Relaxed point defects in Zn2GaO2N (Cmc21)

Each is one defect in a periodic cell, named by the atoms that it adds and removes. Nearby atoms may have rearranged, and its site needn't be the most stable one. Unless it was free, the lattice is the bulk crystal's, which may come from another functional.

N in place of one Zn atom (Ga12N13O24Zn23, charge +1), loosely relaxed in r2SCAN+rVV10:
72
Lattice="-9.5863 0 0 -4.7932 -8.3554 0 0 0 10.391" pbc="T T T"
Zn -8.034 -0.859 0.036
Zn -4.785 -0.894 0.045
Zn -1.544 -0.865 0.037
Ga -6.66 -3.611 0.119
Ga -2.934 -3.627 0.115
N -9.585 -3.787 1.898
N -6.386 -3.766 1.941
N -3.198 -3.768 1.94
O -11.181 -6.426 2.005
O -7.998 -6.426 2.004
O -7.989 -0.919 1.998
O -4.792 -0.902 2.008
O -1.595 -0.92 1.999
O -4.796 -6.404 2.252
Zn -12.793 -7.421 2.594
Zn -9.591 -7.417 2.631
Zn -6.389 -7.421 2.593
Ga -11.165 -4.616 2.609
Ga -8.006 -4.616 2.609
Ga -4.793 -4.598 2.634
Zn -9.586 -1.925 2.592
Zn -6.39 -1.88 2.61
Zn -3.197 -1.883 2.606
N -11.172 -4.567 4.508
N -7.99 -4.567 4.508
O -12.744 -7.466 4.591
O -6.417 -7.468 4.592
O -9.582 -7.444 4.596
N -4.788 -4.524 4.562
O -9.575 -1.927 4.598
O -6.383 -1.9 4.609
O -3.19 -1.901 4.606
Zn -4.787 -6.472 5.012
Zn -11.175 -6.434 5.171
Zn -7.985 -6.435 5.169
Ga -9.58 -3.755 5.195
Ga -6.418 -3.722 5.156
Ga -3.156 -3.722 5.158
Zn -7.993 -0.925 5.237
Zn -4.784 -0.91 5.243
Zn -1.574 -0.931 5.231
O -4.795 -6.484 7.103
N -9.584 -3.788 7.107
N -6.405 -3.779 7.114
N -3.178 -3.778 7.112
O -11.183 -6.432 7.179
O -8 -6.43 7.175
O -7.991 -0.937 7.198
O -4.792 -0.908 7.215
O -1.593 -0.942 7.19
Ga -4.791 -4.66 7.357
Zn -12.782 -7.442 7.81
Zn -9.591 -7.417 7.838
Zn -6.402 -7.446 7.8
Ga -11.169 -4.621 7.763
Ga -8.001 -4.622 7.766
Zn -9.588 -1.932 7.786
Zn -6.39 -1.906 7.777
Zn -3.197 -1.906 7.781
O -12.643 -7.498 9.709
O -6.575 -7.525 9.688
N -11.173 -4.594 9.685
N -7.995 -4.594 9.688
O -9.596 -7.438 9.8
N -4.739 -4.976 9.807
O -3.228 -1.958 9.8
O -9.581 -1.943 9.809
O -6.363 -1.944 9.8
N -4.796 -6.045 10.224
Zn -11.198 -6.457 10.386
Zn -7.979 -6.46 10.386
Ga -9.585 -3.771 10.383

N in place of one Zn atom (Ga12N13O24Zn23, charge +3), loosely relaxed in r2SCAN+rVV10:
72
Lattice="-9.5863 0 0 -4.7932 -8.3554 0 0 0 10.391" pbc="T T T"
Zn -7.97 -6.456 0.002
Zn -1.53 -0.827 0.041
Zn -10.973 -6.343 0.097
Ga -6.519 -3.812 0.066
Ga -2.981 -3.653 0.089
Zn -7.953 -1.195 0.126
Zn -4.757 -0.957 0.082
N -9.591 -3.768 1.896
N -6.398 -3.785 1.923
N -3.2 -3.761 1.923
O -11.191 -6.439 2.019
O -8.021 -6.439 1.991
O -4.8 -6.406 2.021
O -7.967 -0.892 1.996
O -4.792 -0.91 2.026
O -1.592 -0.891 1.983
Zn -12.826 -7.403 2.624
Zn -6.388 -7.396 2.594
Ga -11.176 -4.591 2.608
Ga -8.012 -4.616 2.596
Ga -4.796 -4.602 2.589
Zn -9.604 -1.909 2.604
Zn -6.368 -1.92 2.622
Zn -3.181 -1.884 2.613
Zn -9.584 -7.441 2.684
N -11.185 -4.565 4.51
N -7.992 -4.576 4.501
N -4.791 -4.559 4.511
O -12.772 -7.463 4.625
O -9.586 -7.455 4.637
O -6.41 -7.457 4.575
O -9.582 -1.916 4.602
O -6.382 -1.927 4.619
O -3.184 -1.915 4.614
Zn -4.82 -6.451 5.053
Zn -11.162 -6.425 5.147
Zn -7.986 -6.437 5.171
Ga -9.581 -3.753 5.175
Ga -6.405 -3.759 5.162
Ga -3.187 -3.74 5.161
Zn -7.981 -0.963 5.22
Zn -4.782 -0.936 5.243
Zn -1.589 -0.92 5.231
O -4.816 -6.46 7.146
N -9.587 -3.78 7.091
N -6.404 -3.798 7.122
N -3.187 -3.787 7.123
O -11.176 -6.434 7.215
O -7.997 -6.444 7.2
O -4.788 -0.924 7.218
O -1.592 -0.901 7.216
O -7.97 -0.921 7.252
Zn -12.781 -7.415 7.491
Ga -4.794 -4.638 7.502
Zn -9.596 -1.93 7.749
Zn -9.578 -7.443 7.81
Zn -6.414 -7.426 7.803
Ga -11.164 -4.599 7.753
Ga -8.013 -4.618 7.76
Zn -6.362 -1.937 7.767
Zn -3.185 -1.912 7.764
N -11.176 -4.597 9.674
N -8.021 -4.605 9.679
O -9.601 -7.487 9.799
O -6.32 -7.332 9.774
N -4.826 -4.993 9.809
O -6.322 -2.024 9.804
O -9.575 -1.903 9.777
O -3.157 -1.923 9.797
O -13.346 -6.99 9.915
N -4.688 -6.184 10.101
Ga -9.577 -3.741 10.384

N in place of one Zn atom (Ga12N13O24Zn23, charge -1), loosely relaxed in r2SCAN+rVV10:
72
Lattice="-9.5863 0 0 -4.7932 -8.3554 0 0 0 10.391" pbc="T T T"
Ga -3.109 -3.758 0.029
Ga -9.642 -3.741 0.017
Zn -4.819 -0.955 0.035
Zn -8.001 -0.936 0.033
Zn -1.596 -0.929 0.045
Ga -6.631 -3.813 0.164
N -9.609 -3.766 1.93
N -3.22 -3.78 1.919
O -11.186 -6.425 2.008
O -8.042 -6.416 2.021
N -6.436 -3.765 2.02
O -8.001 -0.931 2.014
O -4.818 -0.902 2.016
O -1.619 -0.932 2.022
O -4.818 -6.414 2.178
Zn -12.819 -7.413 2.529
Zn -6.411 -7.409 2.526
Ga -11.196 -4.603 2.585
Ga -8.043 -4.61 2.645
Ga -4.813 -4.619 2.597
Zn -9.606 -1.912 2.608
Zn -6.409 -1.893 2.629
Zn -3.221 -1.911 2.576
Zn -9.612 -7.42 2.653
O -12.735 -7.478 4.55
O -6.428 -7.456 4.548
N -11.164 -4.57 4.491
N -7.992 -4.58 4.543
N -4.771 -4.538 4.532
O -9.586 -7.444 4.628
O -9.583 -1.917 4.623
O -6.381 -1.909 4.634
O -3.189 -1.879 4.585
Zn -4.784 -6.482 4.999
Ga -3.149 -3.71 5.135
Zn -11.196 -6.429 5.183
Zn -7.972 -6.444 5.219
Ga -9.58 -3.758 5.213
Ga -6.395 -3.749 5.181
Zn -7.985 -0.918 5.261
Zn -4.787 -0.921 5.268
Zn -1.586 -0.895 5.254
O -4.754 -6.538 7.027
N -3.114 -3.725 7.037
N -9.549 -3.781 7.114
N -6.342 -3.817 7.098
O -11.183 -6.427 7.193
O -7.974 -6.444 7.223
O -7.949 -0.946 7.219
O -4.791 -0.907 7.237
O -1.574 -0.871 7.214
Ga -4.683 -4.711 7.445
Ga -11.151 -4.592 7.781
Ga -7.951 -4.612 7.813
Zn -6.364 -1.97 7.822
Zn -9.582 -1.919 7.784
Zn -3.163 -1.893 7.788
Zn -12.791 -7.439 7.892
Zn -9.585 -7.41 7.87
Zn -6.318 -7.357 7.957
N -4.358 -4.821 9.383
N -5.559 -5.095 9.603
N -11.166 -4.579 9.692
N -8.129 -4.581 9.717
O -12.663 -7.544 9.776
O -9.623 -7.478 9.826
O -6.555 -7.538 9.827
O -6.373 -2.06 9.844
O -3.225 -1.967 9.803
O -9.602 -1.929 9.802
Zn -11.234 -6.441 10.362
Zn -8.006 -6.449 10.367

N in place of one Zn atom (Ga12N13O24Zn23, charge -3), loosely relaxed in r2SCAN+rVV10:
72
Lattice="-9.5863 0 0 -4.7932 -8.3554 0 0 0 10.391" pbc="T T T"
Ga -6.426 -3.604 0.017
Zn -1.587 -0.988 0.023
Zn -8.018 -0.855 0.016
Zn -4.719 -0.832 0
Zn -7.056 -6.22 0.078
N -5.166 -5.56 0.351
N -9.602 -3.831 1.893
N -3.198 -3.826 1.864
N -6.453 -3.63 1.932
O -11.197 -6.442 2.013
O -7.901 -6.4 2.006
O -1.633 -0.999 2.002
O -7.987 -0.924 1.998
O -4.765 -0.879 2.005
Ga -4.868 -4.802 2.226
Zn -9.533 -7.361 2.506
Zn -9.572 -1.957 2.52
Zn -12.737 -7.465 2.648
Ga -11.214 -4.609 2.575
Ga -7.969 -4.564 2.577
Zn -3.261 -2.013 2.573
Zn -6.477 -7.558 2.705
O -4.835 -6.63 2.749
Zn -6.358 -1.851 2.65
N -4.81 -4.502 4.374
O -9.574 -7.433 4.519
N -11.189 -4.565 4.495
N -7.986 -4.555 4.494
O -9.565 -1.94 4.547
O -3.212 -1.934 4.587
O -12.691 -7.489 4.684
O -6.488 -7.528 4.72
O -6.368 -1.881 4.656
Zn -4.801 -6.422 4.905
Ga -6.352 -3.761 5.149
Ga -3.252 -3.794 5.149
Zn -11.145 -6.43 5.186
Zn -8.013 -6.409 5.171
Ga -9.584 -3.767 5.17
Zn -1.591 -1.019 5.217
Zn -4.76 -0.878 5.244
Zn -7.997 -0.953 5.256
O -4.811 -6.453 7.077
N -9.584 -3.793 7.08
N -6.372 -3.773 7.077
N -3.218 -3.809 7.088
O -11.145 -6.448 7.184
O -8.002 -6.402 7.155
O -1.571 -1.016 7.153
O -7.994 -0.942 7.209
O -4.76 -0.853 7.211
Zn -6.371 -7.47 7.707
Zn -12.812 -7.408 7.803
Ga -4.811 -4.674 7.785
Ga -11.187 -4.615 7.754
Ga -7.97 -4.587 7.774
Zn -9.571 -1.957 7.821
Zn -6.355 -1.909 7.773
Zn -3.196 -1.937 7.791
Zn -9.515 -7.373 7.988
O -6.859 -7.811 9.492
O -12.739 -7.491 9.69
N -11.177 -4.582 9.661
N -7.937 -4.534 9.671
N -4.844 -4.494 9.729
O -9.567 -1.987 9.826
O -3.231 -1.989 9.786
O -6.373 -1.811 9.772
O -9.655 -7.375 9.885
Zn -11.284 -6.452 10.347
Ga -9.56 -3.861 10.366
Ga -3.178 -3.796 10.354

N in place of one Zn atom (Ga12N13O24Zn23, charge +2, atomic moments summing to 0.9 μB), loosely relaxed in r2SCAN+rVV10:
72
Lattice="-9.5863 0 0 -4.7932 -8.3554 0 0 0 10.391" pbc="T T T"
Ga -6.452 -3.854 0.044
Ga -9.558 -3.761 0.002
Ga -3.035 -3.696 0.049
Zn -1.563 -0.875 0.04
Zn -11.066 -6.341 0.069
Zn -7.95 -1.198 0.124
Zn -4.768 -0.954 0.072
N -9.578 -3.771 1.905
N -6.382 -3.792 1.917
N -3.192 -3.773 1.908
O -11.189 -6.437 2.01
O -8.021 -6.443 1.99
O -7.956 -0.893 1.996
O -4.791 -0.915 2.023
O -1.585 -0.91 1.993
O -4.776 -6.413 2.127
Zn -6.386 -7.404 2.567
Ga -11.172 -4.588 2.602
Ga -7.991 -4.616 2.592
Ga -4.784 -4.598 2.605
Zn -9.589 -1.913 2.604
Zn -6.366 -1.936 2.627
Zn -3.181 -1.902 2.597
Zn -12.8 -7.414 2.651
Zn -9.587 -7.44 2.665
N -11.173 -4.564 4.507
N -7.976 -4.575 4.501
N -4.782 -4.545 4.521
O -12.765 -7.462 4.646
O -9.589 -7.455 4.623
O -6.41 -7.46 4.564
O -9.561 -1.915 4.605
O -6.385 -1.926 4.631
O -3.18 -1.917 4.602
Zn -4.82 -6.444 5.054
Zn -11.164 -6.422 5.161
Zn -7.984 -6.44 5.163
Ga -9.567 -3.756 5.177
Ga -6.391 -3.762 5.189
Ga -3.177 -3.742 5.172
Zn -4.774 -0.936 5.235
Zn -1.582 -0.924 5.214
Zn -7.974 -0.948 5.258
O -4.841 -6.453 7.128
N -9.575 -3.775 7.094
N -6.389 -3.798 7.138
N -3.178 -3.785 7.113
O -11.191 -6.428 7.215
O -8.02 -6.438 7.181
O -4.786 -0.918 7.211
O -1.587 -0.919 7.187
O -7.967 -0.897 7.284
Zn -12.814 -7.386 7.582
Ga -4.775 -4.64 7.576
Zn -9.591 -7.437 7.815
Zn -6.434 -7.437 7.794
Ga -11.158 -4.589 7.76
Ga -8.002 -4.621 7.77
Zn -9.594 -1.926 7.763
Zn -6.361 -1.935 7.774
Zn -3.182 -1.911 7.762
O -6.504 -7.472 9.718
N -4.756 -4.868 9.736
N -11.156 -4.572 9.678
N -8.002 -4.617 9.687
O -9.687 -7.49 9.796
O -13.266 -6.846 9.804
O -6.329 -2.031 9.807
O -3.2 -1.954 9.788
O -9.572 -1.915 9.789
N -4.663 -6.096 10.137
Zn -8.013 -6.479 10.378

N in place of one Zn atom (Ga12N13O24Zn23, charge -2, atomic moments summing to 0.7 μB), loosely relaxed in r2SCAN+rVV10:
72
Lattice="-9.5863 0 0 -4.7932 -8.3554 0 0 0 10.391" pbc="T T T"
Zn -7.265 -6.245 0.026
Ga -6.473 -3.562 0.009
Zn -1.577 -1.001 0.033
Zn -8.015 -0.824 0.009
Zn -4.697 -0.822 0.012
N -5.27 -5.47 0.298
N -9.6 -3.828 1.891
N -3.198 -3.846 1.866
N -6.435 -3.677 1.914
O -11.178 -6.455 2.018
O -7.9 -6.407 1.989
O -1.628 -1.009 2.006
O -7.97 -0.938 1.992
O -4.757 -0.893 2.009
Ga -4.845 -4.77 2.33
Zn -9.522 -7.378 2.535
Zn -9.562 -1.957 2.528
Ga -11.202 -4.625 2.582
Ga -7.978 -4.575 2.578
Zn -3.248 -2.022 2.577
Zn -6.349 -1.875 2.633
Zn -6.461 -7.557 2.682
Zn -12.718 -7.479 2.664
O -4.815 -6.622 2.666
N -4.813 -4.519 4.4
O -9.571 -7.439 4.535
N -11.194 -4.574 4.501
N -7.986 -4.562 4.49
O -9.556 -1.94 4.549
O -6.374 -1.89 4.637
O -3.213 -1.947 4.588
O -12.699 -7.493 4.684
O -6.474 -7.524 4.692
Zn -4.799 -6.438 4.926
Zn -11.148 -6.439 5.197
Zn -8.002 -6.417 5.173
Ga -9.587 -3.767 5.164
Ga -6.363 -3.76 5.151
Ga -3.246 -3.798 5.161
Zn -1.59 -1.017 5.197
Zn -4.764 -0.892 5.24
Zn -7.994 -0.954 5.277
O -4.813 -6.457 7.085
N -9.593 -3.791 7.073
N -6.387 -3.764 7.079
N -3.227 -3.819 7.103
O -1.58 -1.019 7.136
O -11.152 -6.453 7.199
O -7.996 -6.406 7.16
O -7.995 -0.923 7.232
O -4.762 -0.858 7.208
Zn -6.372 -7.484 7.698
Ga -4.832 -4.675 7.749
Zn -12.816 -7.396 7.839
Ga -11.187 -4.617 7.757
Ga -7.985 -4.587 7.756
Zn -9.578 -1.952 7.808
Zn -6.358 -1.899 7.763
Zn -3.197 -1.94 7.785
Zn -9.52 -7.383 7.97
O -6.763 -7.797 9.511
O -12.774 -7.422 9.746
N -11.169 -4.58 9.664
N -7.951 -4.509 9.659
N -4.824 -4.54 9.724
O -9.551 -1.969 9.817
O -3.227 -1.991 9.785
O -6.355 -1.799 9.772
O -9.597 -7.359 9.883
Zn -11.238 -6.451 10.357
Ga -9.571 -3.829 10.368
Ga -3.156 -3.787 10.362

N in place of one Ga atom (Ga11N13O24Zn24, charge +2), loosely relaxed in r2SCAN+rVV10:
72
Lattice="-9.5863 0 0 -4.7932 -8.3554 0 0 0 10.391" pbc="T T T"
Zn -11.155 -6.538 0.033
Zn -8.014 -6.549 0.038
Zn -4.79 -6.392 0.005
Ga -6.377 -3.673 0.045
Ga -3.179 -3.676 0.042
Zn -4.787 -0.971 0.039
N -9.581 -4.275 0.113
N -9.585 -4.022 1.443
N -6.384 -3.777 1.917
N -3.199 -3.776 1.916
O -11.171 -6.465 2.003
O -8.01 -6.464 2.006
O -4.796 -6.428 2.021
O -7.959 -0.911 1.968
O -4.793 -0.918 2.007
O -1.631 -0.905 1.969
Zn -9.59 -1.83 2.422
Ga -11.235 -4.646 2.532
Ga -7.939 -4.645 2.53
Ga -4.79 -4.599 2.627
Zn -6.387 -1.916 2.618
Zn -3.202 -1.916 2.617
Zn -9.591 -7.464 2.702
Zn -12.797 -7.437 2.65
Zn -6.383 -7.434 2.653
N -11.156 -4.559 4.434
N -8.013 -4.558 4.432
O -9.58 -1.926 4.429
N -4.791 -4.55 4.543
O -12.769 -7.425 4.611
O -6.402 -7.423 4.612
O -6.391 -1.933 4.619
O -3.18 -1.93 4.619
O -9.585 -7.447 4.657
Ga -9.583 -3.716 5.131
Zn -11.176 -6.408 5.2
Zn -7.993 -6.407 5.199
Zn -4.791 -6.424 5.188
Ga -6.415 -3.765 5.208
Ga -3.166 -3.762 5.206
Zn -4.786 -0.95 5.247
Zn -8.006 -0.931 5.192
Zn -1.564 -0.929 5.192
N -9.59 -3.67 7.043
O -7.98 -0.858 7.149
O -1.612 -0.856 7.149
O -4.803 -6.406 7.203
N -6.441 -3.798 7.168
N -3.151 -3.798 7.166
O -4.794 -0.924 7.217
O -11.159 -6.373 7.253
O -8.031 -6.37 7.252
Zn -6.424 -1.899 7.744
Zn -3.168 -1.9 7.747
Zn -12.791 -7.393 7.798
Zn -9.595 -7.447 7.805
Zn -6.405 -7.391 7.799
Ga -4.795 -4.585 7.789
Ga -11.084 -4.542 7.778
Ga -8.095 -4.541 7.776
Zn -9.593 -1.839 7.825
N -4.784 -4.526 9.713
O -9.583 -1.7 9.733
O -9.587 -7.476 9.793
O -12.758 -7.334 9.78
O -6.41 -7.334 9.781
O -6.413 -1.916 9.779
O -3.163 -1.915 9.78
N -10.78 -4.501 9.864
N -8.398 -4.506 9.867
Zn -8.01 -0.872 10.364
Zn -1.565 -0.874 10.37

N in place of one Ga atom (Ga11N13O24Zn24, charge +1, atomic moments summing to 0.8 μB), loosely relaxed in r2SCAN+rVV10:
72
Lattice="-9.5863 0 0 -4.7932 -8.3554 0 0 0 10.391" pbc="T T T"
Zn -11.131 -6.491 0.021
Zn -8.031 -6.485 0.013
Ga -6.436 -3.689 0.033
Ga -3.145 -3.693 0.029
Zn -4.784 -0.981 0.045
N -9.582 -4.162 0.11
N -9.585 -3.952 1.499
N -6.395 -3.792 1.916
N -3.193 -3.793 1.913
O -11.177 -6.488 2.016
O -8.005 -6.486 2.01
O -4.798 -6.435 2.02
O -7.971 -0.919 1.973
O -4.792 -0.937 2.018
O -1.616 -0.916 1.976
Zn -9.587 -1.959 2.33
Ga -11.206 -4.656 2.523
Ga -7.968 -4.656 2.523
Zn -12.804 -7.451 2.645
Zn -6.382 -7.447 2.648
Ga -4.793 -4.601 2.611
Zn -6.4 -1.929 2.606
Zn -3.187 -1.931 2.606
Zn -9.59 -7.472 2.693
N -11.157 -4.565 4.438
N -8.012 -4.565 4.437
O -9.58 -1.936 4.407
N -4.793 -4.551 4.536
O -12.77 -7.426 4.615
O -6.401 -7.423 4.616
O -6.392 -1.935 4.616
O -3.179 -1.935 4.616
O -9.584 -7.453 4.66
Ga -9.584 -3.719 5.135
Zn -11.174 -6.41 5.208
Zn -7.995 -6.407 5.211
Zn -4.79 -6.423 5.188
Ga -6.418 -3.767 5.208
Ga -3.165 -3.769 5.206
Zn -4.784 -0.956 5.243
Zn -8.019 -0.94 5.173
Zn -1.552 -0.937 5.171
N -9.592 -3.67 7.051
O -7.975 -0.852 7.137
O -1.617 -0.85 7.135
O -4.801 -6.404 7.206
N -6.441 -3.796 7.165
N -3.149 -3.796 7.164
O -4.794 -0.918 7.213
O -11.157 -6.361 7.257
O -8.031 -6.357 7.258
Zn -12.783 -7.39 7.809
Zn -9.594 -7.44 7.821
Zn -6.409 -7.388 7.807
Ga -4.795 -4.578 7.798
Ga -11.085 -4.529 7.83
Ga -8.095 -4.524 7.826
Zn -6.423 -1.896 7.751
Zn -3.168 -1.898 7.753
Zn -9.594 -1.832 7.816
N -4.793 -4.517 9.721
O -9.582 -1.641 9.712
O -9.581 -7.501 9.798
O -12.747 -7.327 9.787
O -6.419 -7.329 9.785
O -6.41 -1.913 9.781
O -3.16 -1.915 9.781
N -10.809 -4.533 9.878
N -8.356 -4.512 9.875
Zn -4.791 -6.392 10.389
Zn -7.997 -0.86 10.371
Zn -1.577 -0.86 10.378

Zn in place of one O atom (Ga12N12O23Zn25, charge +2), relaxed in r2SCAN+rVV10:
72
Lattice="-9.5863 0 0 -4.7932 -8.3554 0 0 0 10.391" pbc="T T T"
Zn -11.214 -6.435 0.01
Zn -7.99 -6.433 0
Zn -8.023 -0.935 0.054
Zn -1.586 -0.933 0.052
Zn -4.754 -0.408 1.289
N -9.606 -3.745 1.901
N -6.398 -3.731 1.895
N -3.224 -3.741 1.9
O -11.187 -6.405 2.042
O -8.035 -6.408 2.037
O -4.819 -6.412 1.991
O -7.966 -0.883 2.026
O -1.646 -0.883 2.028
Zn -12.816 -7.384 2.637
Zn -6.406 -7.385 2.645
Ga -4.812 -4.58 2.578
Ga -11.207 -4.531 2.585
Ga -8.002 -4.524 2.582
Zn -9.597 -1.894 2.577
Zn -6.379 -1.895 2.604
Zn -3.198 -1.922 2.641
Zn -9.614 -7.05 2.987
N -11.191 -4.571 4.495
N -8.011 -4.572 4.491
N -4.81 -4.573 4.484
O -12.795 -7.427 4.6
O -6.408 -7.432 4.607
O -9.597 -1.926 4.582
O -6.384 -1.908 4.606
O -3.218 -1.909 4.633
O -9.602 -7.436 4.836
Zn -4.807 -6.422 5.186
Ga -9.599 -3.757 5.191
Ga -6.404 -3.779 5.161
Ga -3.214 -3.785 5.165
Zn -8.019 -0.913 5.176
Zn -1.578 -0.913 5.201
Zn -11.267 -6.39 5.254
Zn -7.934 -6.39 5.254
Zn -4.805 -0.963 5.305
N -9.607 -3.789 7.107
N -6.416 -3.831 7.07
N -3.208 -3.83 7.075
O -4.814 -6.429 7.203
O -8.057 -0.863 7.151
O -1.573 -0.868 7.172
O -7.995 -6.453 7.259
O -11.223 -6.45 7.259
O -4.814 -0.936 7.353
Zn -6.604 -2.002 7.63
Zn -3.038 -1.999 7.636
Zn -9.611 -7.356 7.765
Ga -11.197 -4.601 7.797
Ga -8.015 -4.601 7.791
Ga -4.813 -4.596 7.775
Zn -9.604 -1.931 7.781
Zn -12.838 -7.42 7.869
Zn -6.377 -7.417 7.871
Zn -4.82 -1.174 9.381
N -11.191 -4.602 9.71
N -8.018 -4.604 9.704
N -4.812 -4.552 9.689
O -6.511 -1.969 9.701
O -3.122 -1.961 9.728
O -12.793 -7.452 9.836
O -6.411 -7.45 9.839
O -9.601 -1.927 9.792
O -9.602 -7.628 9.995
Zn -4.807 -6.414 10.37
Ga -9.602 -3.763 10.382
Ga -6.422 -3.779 10.37
Ga -3.202 -3.78 10.379

Zn in place of one O atom (Ga12N12O23Zn25, charge +4), loosely relaxed in r2SCAN+rVV10:
72
Lattice="-9.5863 0 0 -4.7932 -8.3554 0 0 0 10.391" pbc="T T T"
Zn -1.614 -0.89 0.055
Zn -11.018 -8.35 0.957
N -9.558 -3.78 1.891
N -6.368 -3.776 1.891
N -3.179 -3.777 1.889
O -7.73 -0.8 1.935
O -11.161 -6.544 1.994
O -7.995 -6.465 2.01
O -4.797 -6.416 1.989
O -1.535 -0.88 2.026
Ga -11.159 -4.6 2.561
Ga -7.962 -4.607 2.577
Ga -4.779 -4.589 2.588
Zn -9.538 -1.927 2.554
Zn -6.371 -7.389 2.676
Zn -2.884 -2.062 2.705
Zn -12.895 -7.348 2.775
Zn -6.606 -2.135 2.817
Zn -9.53 -7.038 2.961
N -11.162 -4.607 4.467
N -7.969 -4.606 4.483
N -4.785 -4.588 4.487
O -9.528 -1.924 4.536
O -6.385 -7.441 4.62
O -3.174 -1.921 4.616
O -12.789 -7.456 4.684
O -6.367 -1.921 4.695
O -9.588 -7.492 4.773
Zn -4.811 -6.419 5.237
Ga -9.559 -3.775 5.151
Ga -6.373 -3.826 5.216
Ga -3.188 -3.81 5.166
Zn -1.524 -0.919 5.207
Zn -11.226 -6.418 5.261
Zn -7.927 -6.426 5.267
Zn -8.002 -0.928 5.31
Zn -4.748 -0.991 5.353
N -9.574 -3.792 7.056
N -6.401 -3.821 7.112
N -3.204 -3.812 7.06
O -4.816 -6.424 7.238
O -1.568 -0.863 7.158
O -8.004 -6.454 7.261
O -11.219 -6.427 7.273
O -8.019 -0.889 7.273
O -4.791 -0.927 7.398
Zn -3.041 -1.987 7.647
Ga -11.177 -4.548 7.731
Zn -9.629 -1.953 7.719
Zn -6.498 -1.988 7.689
Zn -12.838 -7.399 7.84
Zn -9.615 -7.361 7.753
Ga -8.005 -4.602 7.79
Ga -4.791 -4.59 7.786
Zn -6.389 -7.42 7.87
Zn -4.705 -1.08 9.541
N -11.184 -4.469 9.643
N -7.998 -4.588 9.705
N -4.79 -4.541 9.699
O -9.695 -1.961 9.747
O -3.083 -1.949 9.727
O -6.419 -7.426 9.838
O -6.437 -1.871 9.849
O -12.762 -7.465 9.872
O -9.721 -7.561 10.04
Zn -11.277 -6.248 10.151
Zn -8.18 -0.999 10.193
Zn -8.019 -6.439 10.389
Zn -4.824 -6.4 10.373
Ga -9.58 -3.767 10.367
Ga -6.398 -3.765 10.369
Ga -3.201 -3.735 10.364

Zn in place of one O atom (Ga12N12O23Zn25, charge -2), loosely relaxed in r2SCAN+rVV10:
72
Lattice="-9.5863 0 0 -4.7932 -8.3554 0 0 0 10.391" pbc="T T T"
Zn -4.78 -6.444 0.019
Zn -7.913 -0.966 0.017
Zn -1.604 -0.974 0.03
Zn -4.898 -0.72 1.834
N -9.584 -3.774 1.911
N -6.404 -3.759 1.907
N -3.187 -3.82 1.867
O -11.218 -6.362 1.986
O -4.826 -6.42 2.028
O -8.034 -0.914 1.993
O -1.556 -0.907 2.005
O -8.072 -6.449 2.056
Zn -3.115 -1.984 2.538
Zn -12.767 -7.413 2.604
Zn -6.435 -7.417 2.609
Ga -11.187 -4.574 2.575
Ga -8.002 -4.607 2.578
Ga -4.791 -4.574 2.575
Zn -9.597 -1.933 2.597
Zn -6.626 -2.003 2.782
Zn -9.744 -7.192 3.052
N -11.175 -4.553 4.489
N -7.984 -4.559 4.49
N -4.796 -4.562 4.488
O -12.811 -7.444 4.59
O -6.378 -7.442 4.58
O -9.583 -1.938 4.602
O -3.149 -1.938 4.572
O -6.476 -1.957 4.733
O -9.576 -7.28 5.004
Zn -4.8 -0.899 5.003
Zn -4.797 -6.422 5.181
Ga -9.579 -3.77 5.207
Ga -6.388 -3.799 5.22
Ga -3.194 -3.765 5.166
Zn -1.584 -0.919 5.209
Zn -11.303 -6.371 5.25
Zn -7.873 -6.374 5.253
Zn -8.05 -0.893 5.287
N -9.57 -3.805 7.119
N -6.386 -3.833 7.111
N -3.191 -3.84 7.065
O -4.778 -0.957 7.066
O -11.25 -6.428 7.225
O -7.913 -6.421 7.237
O -4.796 -6.449 7.197
O -8.008 -0.901 7.234
O -1.545 -0.885 7.169
Zn -9.584 -7.432 7.594
Zn -3.158 -1.941 7.579
Zn -6.385 -1.935 7.652
Ga -11.18 -4.605 7.799
Ga -7.977 -4.61 7.833
Ga -4.784 -4.616 7.788
Zn -9.59 -1.942 7.806
Zn -12.805 -7.429 7.891
Zn -6.369 -7.44 7.893
O -3.007 -2.051 9.548
O -9.556 -7.454 9.566
O -6.411 -1.983 9.647
N -11.145 -4.634 9.703
N -7.978 -4.608 9.741
N -4.779 -4.592 9.702
O -12.78 -7.463 9.847
O -9.551 -1.939 9.811
O -6.389 -7.462 9.862
Zn -4.646 -1.036 10.024
Ga -3.156 -3.791 10.345
Zn -11.098 -6.519 10.366
Zn -8.048 -6.495 10.385
Ga -9.576 -3.776 10.387
Ga -6.376 -3.752 10.364
